Relaxed surfaces of MoFe2B4 (Immm)

Miller indices refer to the conventional cell with roughly a = 3.1 Å, b = 12.7 Å, c = 3.0 Å. A slab's termination, or an adsorbate's site, needn't be the most stable one. Unless it was free, the lattice is the bulk crystal's, which may come from another functional.

A (121) slab (48 B, 24 Fe and 12 Mo atoms), relaxed in r2SCAN:
84
Lattice="6.7063 0 0 0.0961 8.5869 0 0 0 25.5732" pbc="T T F"
B 4.86 0.876 7.403
B 1.153 4.049 7.414
B 4.908 5.17 7.403
B 1.201 8.343 7.414
B 6.537 0.871 7.591
Fe 1.586 1.979 7.64
B 6.585 5.165 7.591
Fe 1.634 6.272 7.64
Mo 5.748 3.029 7.8
Mo 5.796 7.322 7.8
B 3.672 1.961 7.965
Fe 3.168 4.145 7.979
B 3.72 6.254 7.965
Fe 3.216 8.439 7.979
B 0.379 1.893 9.339
B 0.427 6.186 9.339
B 4.164 2.985 9.409
B 4.212 7.278 9.409
Fe 0.918 4.081 9.501
Fe 0.966 8.375 9.501
Mo 5.009 0.833 9.745
Mo 5.058 5.127 9.745
Fe 2.449 1.911 9.965
B 5.898 2.988 10.007
Fe 2.497 6.204 9.965
B 5.946 7.281 10.007
B 2.928 4.028 10.159
B 2.976 8.322 10.159
B 6.502 3.994 11.363
B 6.55 8.288 11.363
B 3.467 0.776 11.472
Fe 0.208 1.86 11.498
B 3.515 5.069 11.472
Fe 0.256 6.153 11.498
Mo 4.354 2.911 11.766
Mo 4.402 7.204 11.766
Fe 1.812 3.991 12.045
Fe 1.86 8.284 12.045
B 5.213 0.761 12.056
B 5.262 5.054 12.056
B 2.208 1.821 12.185
B 2.256 6.115 12.185
B 5.806 1.773 13.388
B 5.854 6.067 13.388
B 2.8 2.833 13.517
Fe 6.25 3.897 13.528
B 2.848 7.127 13.517
Fe 6.298 8.191 13.528
Mo 3.66 0.684 13.807
Mo 3.708 4.977 13.807
Fe 1.099 1.734 14.075
B 4.546 2.818 14.101
Fe 1.147 6.028 14.075
B 4.594 7.112 14.101
B 1.56 3.893 14.21
B 1.608 8.187 14.21
B 5.134 3.859 15.414
B 5.182 8.153 15.414
B 2.116 0.606 15.566
Fe 5.564 1.684 15.608
B 2.164 4.9 15.566
Fe 5.612 5.977 15.608
Mo 3.004 2.761 15.828
Mo 3.052 7.054 15.828
Fe 0.437 3.807 16.072
Fe 0.485 8.1 16.072
B 3.85 0.61 16.164
B 0.928 1.702 16.234
B 3.898 4.903 16.164
B 0.976 5.995 16.234
B 4.341 1.633 17.608
Fe 4.893 3.742 17.595
B 4.389 5.927 17.608
Fe 4.942 8.036 17.595
Mo 2.265 0.566 17.773
Mo 2.313 4.859 17.773
Fe 6.427 1.616 17.933
Fe 6.475 5.909 17.933
B 1.476 2.723 17.982
B 1.524 7.016 17.982
B 3.154 2.718 18.17
B 0.203 3.838 18.159
B 3.202 7.012 18.17
B 0.251 8.132 18.159

A (101) slab (40 B, 20 Fe and 10 Mo atoms), relaxed in r2SCAN with the first 28 atoms held:
70
Lattice="6.7063 0 0 2.7235 8.1441 0 0 0 24.2393" pbc="T T F"
Mo 0.28 0.788 10.51
B 1.839 2.532 10.505
B 6.789 3.115 10.515
Mo 1.642 4.86 10.51
B 3.201 6.604 10.505
B 8.151 7.187 10.515
B 4.831 0.33 11.585
Fe 2.829 1.013 11.579
Fe 5.095 2.507 11.586
B 3.093 3.189 11.58
B 6.192 4.402 11.585
Fe 4.191 5.085 11.579
Fe 6.456 6.579 11.586
B 4.455 7.261 11.58
B 1.135 0.404 12.65
B 2.496 4.476 12.65
B 6.084 0.987 12.66
Mo 0.937 2.731 12.655
B 7.446 5.059 12.66
Mo 2.299 6.804 12.655
Fe 4.39 0.378 13.73
B 2.388 1.061 13.724
B 5.487 2.274 13.73
Fe 3.486 2.956 13.724
Fe 5.751 4.45 13.73
B 3.75 5.133 13.724
B 6.849 6.346 13.73
Fe 4.848 7.028 13.724
B 4.914 0.395 7.365
Fe 5.139 2.727 7.396
B 3.131 3.26 7.41
B 6.276 4.467 7.365
Fe 6.501 6.799 7.396
B 4.493 7.332 7.41
Fe 2.983 1.143 7.467
Fe 4.345 5.215 7.467
B 1.151 0.589 8.184
B 6.205 1.149 8.181
B 2.513 4.661 8.184
B 7.567 5.221 8.181
Mo 0.996 2.918 8.395
Mo 2.358 6.99 8.395
B 5.579 2.4 9.437
B 6.941 6.472 9.437
Fe 4.442 0.587 9.47
B 2.361 1.223 9.465
Fe 3.557 3.142 9.497
Fe 5.804 4.659 9.47
B 3.723 5.295 9.465
Fe 4.919 7.214 9.497
Mo 0.231 0.62 14.76
B 1.809 2.353 14.807
B 6.719 2.95 14.82
Mo 1.593 4.692 14.76
B 3.171 6.425 14.807
B 8.081 7.022 14.82
Fe 2.764 0.788 15.86
Fe 5.019 2.283 15.862
Fe 4.126 4.86 15.86
Fe 6.381 6.355 15.862
B 4.784 0.144 16.05
B 3.019 3.031 16.03
B 6.146 4.216 16.05
B 4.381 7.103 16.03
Mo 0.893 2.594 16.774
Mo 2.254 6.666 16.774
B 1.008 0.279 16.956
B 6.11 0.808 16.959
B 2.37 4.351 16.956
B 7.471 4.88 16.959

A (150) slab (24 B, 12 Fe and 6 Mo atoms, net moment 0.3 μB), relaxed in r2SCAN:
42
Lattice="2.9682 0 0 1.4841 10.0092 0 0 0 25.4094" pbc="T T F"
B 1.484 9.709 7.419
B 2.968 5.663 7.505
B 2.968 9.054 7.625
Fe 2.968 3.551 7.849
Fe 1.484 1.135 7.933
B 1.484 5.024 7.917
Mo 1.484 7.368 7.861
B 2.968 1.967 9.262
B 2.968 7.873 9.464
Fe 2.968 5.761 9.659
Fe 1.484 3.466 9.848
Mo 1.484 9.626 9.775
B 1.484 1.366 10.026
B 1.484 7.246 10.186
B 2.968 4.36 11.254
B 1.484 0.175 11.449
Fe 2.968 8.096 11.551
Mo 2.968 1.978 11.72
Fe 1.484 5.842 11.846
B 1.484 3.752 11.991
B 1.484 9.571 12.213
B 2.968 6.772 13.197
B 1.484 2.583 13.418
Fe 1.484 0.492 13.563
Mo 2.968 4.356 13.689
Fe 1.484 8.247 13.858
B 1.484 6.16 13.96
B 2.968 1.974 14.155
B 2.968 9.097 15.223
B 1.484 4.969 15.384
Fe 1.484 2.868 15.562
Mo 2.968 6.717 15.634
Fe 2.968 0.573 15.751
B 1.484 8.471 15.946
B 2.968 4.368 16.147
B 1.484 1.311 17.493
Fe 1.484 5.199 17.476
Mo 2.968 8.975 17.548
Fe 2.968 2.783 17.56
B 1.484 7.29 17.784
B 2.968 0.671 17.904
B 2.968 6.634 17.99

A (141) slab (48 B, 24 Fe and 12 Mo atoms), relaxed in r2SCAN:
84
Lattice="7.9117 0 0 -2.1456 8.3151 0 0 0 24.511" pbc="T T F"
B 5.204 0.213 7.276
B 4.131 4.371 7.276
Fe 2.639 2.903 7.463
Fe 1.566 7.06 7.463
B 3.708 0.907 7.64
B 2.636 5.065 7.64
B 6.733 0.598 7.87
Mo 5.397 2.473 7.914
B 5.661 4.756 7.87
Mo 4.324 6.63 7.914
B -0.725 4.014 8.035
B -1.797 8.172 8.035
Fe 0.148 2.124 8.313
Fe -0.925 6.282 8.313
Fe 2.089 0.4 9.041
Fe 1.016 4.558 9.041
B 3.538 1.92 9.076
B 2.465 6.078 9.076
B 1.902 2.548 9.435
B 0.829 6.706 9.435
Mo 4.817 0.035 9.616
Mo 3.744 4.193 9.616
B 6.624 1.636 9.728
B 5.551 5.794 9.728
Fe 6.465 3.879 10.031
Fe 5.392 8.037 10.031
B 5.035 2.331 10.08
B 3.962 6.488 10.08
B 1.861 3.644 10.829
B 0.788 7.802 10.829
Fe 0.4 2.14 10.966
Fe -0.673 6.298 10.966
B 1.318 0.137 11.189
B 0.245 4.295 11.189
Mo 3.131 1.742 11.362
Mo 2.059 5.899 11.362
B 4.97 3.362 11.539
B 3.897 7.519 11.539
Fe 5.847 1.385 11.794
Fe 4.775 5.542 11.794
B 3.342 4.017 11.875
B 2.269 8.174 11.876
B 1.265 1.173 12.635
B 0.192 5.33 12.636
Fe 6.671 3.804 12.717
Fe 5.598 7.962 12.717
B -0.364 1.827 12.972
B -1.437 5.985 12.972
Mo 1.475 3.448 13.149
Mo 0.402 7.605 13.149
B 4.361 0.895 13.322
B 3.288 5.052 13.322
Fe 4.206 3.049 13.545
Fe 3.134 7.206 13.545
B 2.745 1.545 13.682
B 1.672 5.703 13.682
B -0.428 2.858 14.431
B -1.501 7.016 14.431
Fe 6.053 1.31 14.48
Fe 4.98 5.468 14.48
B 5.894 3.553 14.783
B 4.821 7.711 14.783
Mo 0.863 0.997 14.895
Mo -0.21 5.154 14.895
B 2.704 2.641 15.076
B 1.631 6.798 15.076
B 1.069 3.269 15.435
B -0.004 7.426 15.435
Fe 3.59 0.631 15.47
Fe 2.517 4.789 15.47
Fe 4.459 3.065 16.198
Fe 3.386 7.222 16.198
B 5.331 1.175 16.476
B 4.258 5.333 16.476
B 6.858 0.433 16.641
Mo 7.121 2.716 16.597
B 5.785 4.591 16.641
Mo 6.049 6.874 16.597
B 1.971 0.125 16.871
B 0.898 4.282 16.871
Fe 1.967 2.287 17.048
Fe 0.895 6.444 17.048
B 0.475 0.818 17.235
B -0.598 4.976 17.235

A (101) slab (80 B, 40 Fe and 20 Mo atoms), relaxed in r2SCAN:
140
Lattice="8.5874 0 0 -4.2538 12.7201 0 0 0 25.3098" pbc="T T F"
B -0.23 1.832 7.377
B 4.064 1.832 7.377
Fe 2.034 2.334 7.429
Fe 6.328 2.334 7.429
B 1.927 4.409 7.404
B 6.221 4.409 7.404
Fe -0.13 3.899 7.466
Fe 4.164 3.899 7.466
B 0.894 0.719 8.026
B 5.187 0.719 8.026
B -1.253 5.547 8.032
B 3.041 5.547 8.032
B -1.246 7.21 8.358
B 3.048 7.211 8.358
B -3.352 11.78 8.363
B 0.942 11.78 8.364
Mo 3.045 0.024 8.452
Mo 7.338 0.024 8.452
Mo 0.892 6.262 8.46
Mo 5.186 6.262 8.46
B -0.179 8.189 9.279
B 4.114 8.19 9.279
B -2.286 10.807 9.289
B 2.008 10.807 9.289
B 1.906 1.834 9.445
B 6.2 1.834 9.445
Fe -2.279 8.671 9.442
Fe 2.014 8.671 9.442
Fe -0.189 2.35 9.487
Fe 4.105 2.35 9.487
Fe 1.965 3.976 9.507
Fe 6.258 3.976 9.507
B -0.232 4.495 9.482
B 4.062 4.495 9.482
Fe -0.114 10.339 9.463
Fe 4.18 10.339 9.463
B 2.968 0.88 10.502
B 7.262 0.88 10.502
B 0.85 5.43 10.51
B 5.143 5.43 10.51
Mo -1.308 6.326 10.528
Mo 2.986 6.326 10.528
B 0.838 7.265 10.481
B 5.132 7.265 10.481
B -1.287 11.76 10.482
B 3.006 11.76 10.482
Mo -3.432 12.701 10.515
Mo 0.862 12.701 10.515
Fe -0.251 8.687 11.54
Fe 4.043 8.687 11.54
B -0.297 1.861 11.61
B 3.997 1.861 11.61
Fe 1.878 2.317 11.603
Fe 6.172 2.317 11.603
Fe -0.275 3.992 11.613
Fe 4.019 3.992 11.613
B 1.866 4.443 11.615
B 6.159 4.443 11.615
B -2.421 8.224 11.566
B 1.873 8.224 11.566
Fe -2.4 10.36 11.561
Fe 1.894 10.36 11.561
B -0.259 10.827 11.586
B 4.035 10.827 11.586
B -1.387 7.259 12.639
B 2.907 7.259 12.639
B -3.511 11.784 12.641
B 0.783 11.784 12.641
B 0.739 0.892 12.668
B 5.033 0.892 12.668
B -1.385 5.416 12.67
B 2.908 5.416 12.67
Mo 0.761 6.338 12.655
Mo 5.055 6.338 12.655
Mo -1.366 12.698 12.655
Mo 2.928 12.698 12.655
B 1.781 1.848 13.724
B 6.074 1.848 13.724
Fe -0.372 2.315 13.749
Fe 3.922 2.315 13.749
B -0.351 4.451 13.744
B 3.942 4.451 13.744
B -0.344 8.232 13.695
B 3.95 8.232 13.695
Fe -2.497 8.683 13.697
Fe 1.796 8.683 13.697
Fe -0.356 10.358 13.707
Fe 3.938 10.358 13.707
B -2.475 10.815 13.7
B 1.818 10.815 13.7
Fe 1.773 3.988 13.77
Fe 6.066 3.988 13.77
B 2.809 0.915 14.828
B 7.103 0.915 14.828
B 0.683 5.41 14.829
B 4.977 5.41 14.829
Mo -1.464 6.349 14.782
Mo 2.83 6.349 14.782
B 0.672 7.245 14.8
B 4.966 7.245 14.8
B -1.447 11.795 14.808
B 2.847 11.795 14.808
Mo -3.594 12.695 14.795
Mo 0.7 12.695 14.795
Fe 1.635 2.336 15.846
Fe 5.929 2.336 15.846
B -2.54 8.18 15.828
B 1.754 8.18 15.828
Fe -0.443 8.699 15.803
Fe 3.851 8.699 15.803
Fe -2.583 10.325 15.823
Fe 1.711 10.325 15.823
Fe -0.493 4.004 15.868
Fe 3.801 4.004 15.868
B -0.384 10.841 15.865
B 3.909 10.841 15.865
B -0.486 1.868 16.021
B 3.807 1.868 16.021
B 1.701 4.486 16.03
B 5.995 4.486 16.03
B 0.58 0.895 16.946
B 4.874 0.895 16.946
Mo 0.63 6.413 16.85
Mo 4.923 6.413 16.85
Mo -1.523 12.651 16.858
Mo 2.771 12.651 16.858
B -1.527 5.465 16.951
B 2.767 5.465 16.951
B -1.52 7.128 17.278
B 2.774 7.128 17.278
B -3.666 11.956 17.283
B 0.628 11.956 17.283
Fe -2.642 8.776 17.844
Fe 1.651 8.776 17.844
B -0.406 8.266 17.905
B 3.888 8.266 17.905
Fe -0.513 10.341 17.881
Fe 3.781 10.341 17.881
B -2.542 10.843 17.933
B 1.751 10.843 17.933
